Relaxed structures: Fm-3m Li3Sb(100) on P42/mnm ZnSb2O6(100)

2 cells of Li3Sb(100) on 1 of ZnSb2O6(100), with [011] along [010]; the film is strained by +1.1% and +0.8% in the plane and −0.9% along its normal. The learned potential PET-MAD placed the film on the substrate, for up to three pairs of terminations. DFT then relaxed up to 6 Å on each side of the interface, with the rest of the substrate held and the rest of the film rigid, and the same atoms of each slab alone.

The interface (42 Li, 48 O, 30 Sb and 8 Zn atoms), relaxed in r2SCAN+rVV10:
128
Lattice="4.6675 0 0 0 9.299 0 0 0 56" pbc="T T F"
O 2.943 2.947 7.207
O 2.948 6.352 7.208
O 3.112 0 7.369
Zn 2.572 4.65 8.046
Sb 2.387 1.566 8.356
Sb 2.388 7.731 8.356
O 1.287 0 9.072
O 1.242 6.295 9.148
O 1.242 3.003 9.15
O 3.666 1.577 9.821
O 3.711 4.65 9.774
O 3.665 7.724 9.821
Zn 0.031 0.002 10.709
Sb 4.65 3.098 10.655
Sb 4.65 6.203 10.654
O 0.886 4.651 11.527
O 0.945 1.612 11.578
O 0.945 7.689 11.577
O 3.228 0.001 12.133
O 3.271 3.051 12.089
O 3.272 6.248 12.09
Sb 2.334 1.559 13.007
Zn 2.334 4.65 13.007
Sb 2.334 7.74 13.007
O 1.449 0 13.892
O 1.404 3.04 13.937
O 1.404 6.259 13.937
O 3.737 1.609 14.411
O 3.737 7.689 14.411
O 3.783 4.65 14.456
Zn 0 0 15.341
Sb 0 3.091 15.341
Sb 0 6.208 15.341
O 0.885 4.65 16.225
O 0.93 1.609 16.271
O 0.93 7.689 16.271
O 3.264 3.04 16.745
O 3.264 6.259 16.745
O 3.218 0 16.79
Sb 2.334 1.559 17.675
Zn 2.334 4.65 17.675
Sb 2.334 7.74 17.675
O 1.449 0 18.559
O 1.404 3.04 18.605
O 1.404 6.259 18.605
O 3.737 1.609 19.078
O 3.783 4.65 19.124
O 3.737 7.689 19.078
Zn 0 0 20.008
Sb 0 3.091 20.008
Sb 0 6.208 20.008
O 0.964 7.714 20.84
O 0.952 1.628 20.933
O 0.905 4.645 20.887
O 3.254 0.023 21.485
O 3.309 3.061 21.502
O 3.314 6.259 21.46
Sb 2.314 7.752 22.256
Sb 2.319 1.583 22.381
Zn 2.344 4.627 22.439
O 1.219 6.277 23.035
O 1.359 9.271 23.101
O 1.355 2.989 23.389
O 3.575 1.473 23.913
O 3.426 7.704 23.893
O 3.419 4.906 24.156
Zn 4.621 9.217 24.466
Sb 0.045 6.253 24.553
Sb 0.081 2.784 25.03
O 0.716 7.754 25.535
Li 2.157 8.954 25.644
O 0.934 1.164 25.725
Li 2.572 4.609 25.899
O 0.852 5.175 25.911
Li 0.955 6.715 27.129
Li 0.755 1.01 27.582
Sb 3.177 3.068 28.205
Sb 3.2 8.063 28.25
Li 3.22 5.581 29.47
Li 0.835 3.303 29.634
Li 0.855 8.016 29.722
Li 3.251 0.935 29.846
Li 3.191 3.344 31.233
Li 3.184 7.823 31.227
Sb 0.898 5.62 31.375
Sb 0.913 0.99 31.473
Li 3.23 0.97 32.983
Li 0.896 3.295 32.983
Li 3.23 5.62 32.983
Li 0.896 7.944 32.983
Li 0.896 0.97 34.6
Sb 3.23 3.295 34.6
Li 0.896 5.62 34.6
Sb 3.23 7.944 34.6
Li 3.23 0.97 36.218
Li 0.896 3.295 36.218
Li 3.23 5.62 36.218
Li 0.896 7.944 36.218
Sb 0.896 0.97 37.835
Li 3.23 3.295 37.835
Sb 0.896 5.62 37.835
Li 3.23 7.944 37.835
Li 3.23 0.97 39.453
Li 0.896 3.295 39.453
Li 3.23 5.62 39.453
Li 0.896 7.944 39.453
Li 0.896 0.97 41.071
Sb 3.23 3.295 41.071
Li 0.896 5.62 41.071
Sb 3.23 7.944 41.071
Li 3.23 0.97 42.688
Li 0.896 3.295 42.688
Li 3.23 5.62 42.688
Li 0.896 7.944 42.688
Sb 0.894 0.97 44.258
Li 3.232 3.294 44.287
Sb 0.894 5.62 44.258
Li 3.232 7.944 44.287
Li 0.898 3.292 45.847
Li 0.898 7.942 45.847
Li 3.233 0.978 45.894
Li 3.233 5.627 45.894
Li 0.9 0.956 47.219
Li 0.9 5.606 47.219
Sb 3.233 3.311 47.531
Sb 3.233 7.96 47.531
Li 0.902 3.268 48.897
Li 0.902 7.918 48.897

The strained slab of Fm-3m Li3Sb(100) alone (42 Li and 14 Sb atoms), relaxed in r2SCAN+rVV10:
56
Lattice="4.6675 0 0 0 9.299 0 0 0 35.84" pbc="T T F"
Li 3.233 1.139 6.827
Li 0.893 7.965 6.763
Li 3.231 5.512 6.868
Sb 3.227 7.988 7.903
Sb 3.241 3.312 8.251
Li 0.906 1.952 8.888
Li 0.907 4.559 8.999
Li 0.898 7.975 9.715
Li 3.234 0.852 9.83
Li 3.234 5.807 9.821
Li 3.299 3.321 11.171
Sb 0.9 0.937 11.445
Sb 0.9 5.732 11.453
Li 3.24 7.98 11.659
Li 3.24 1.007 13.05
Li 0.907 3.332 13.05
Li 3.24 5.657 13.05
Li 0.907 7.981 13.05
Li 0.907 1.007 14.667
Sb 3.24 3.332 14.667
Li 0.907 5.657 14.667
Sb 3.24 7.981 14.667
Li 3.24 1.007 16.285
Li 0.907 3.332 16.285
Li 3.24 5.657 16.285
Li 0.907 7.981 16.285
Sb 0.907 1.007 17.903
Li 3.24 3.332 17.903
Sb 0.907 5.657 17.903
Li 3.24 7.981 17.903
Li 3.24 1.007 19.52
Li 0.907 3.332 19.52
Li 3.24 5.657 19.52
Li 0.907 7.981 19.52
Li 0.907 1.007 21.138
Sb 3.24 3.332 21.138
Li 0.907 5.657 21.138
Sb 3.24 7.981 21.138
Li 3.24 1.007 22.755
Li 0.907 3.332 22.755
Li 3.24 5.657 22.755
Li 0.907 7.981 22.755
Sb 0.904 1.007 24.325
Sb 0.904 5.657 24.325
Li 3.242 3.332 24.354
Li 3.242 7.981 24.354
Li 0.908 3.329 25.914
Li 0.908 7.979 25.914
Li 3.243 1.015 25.961
Li 3.243 5.664 25.961
Li 0.91 0.993 27.286
Li 0.91 5.643 27.286
Sb 3.243 3.348 27.598
Sb 3.243 7.997 27.598
Li 0.912 3.305 28.963
Li 0.912 7.955 28.963
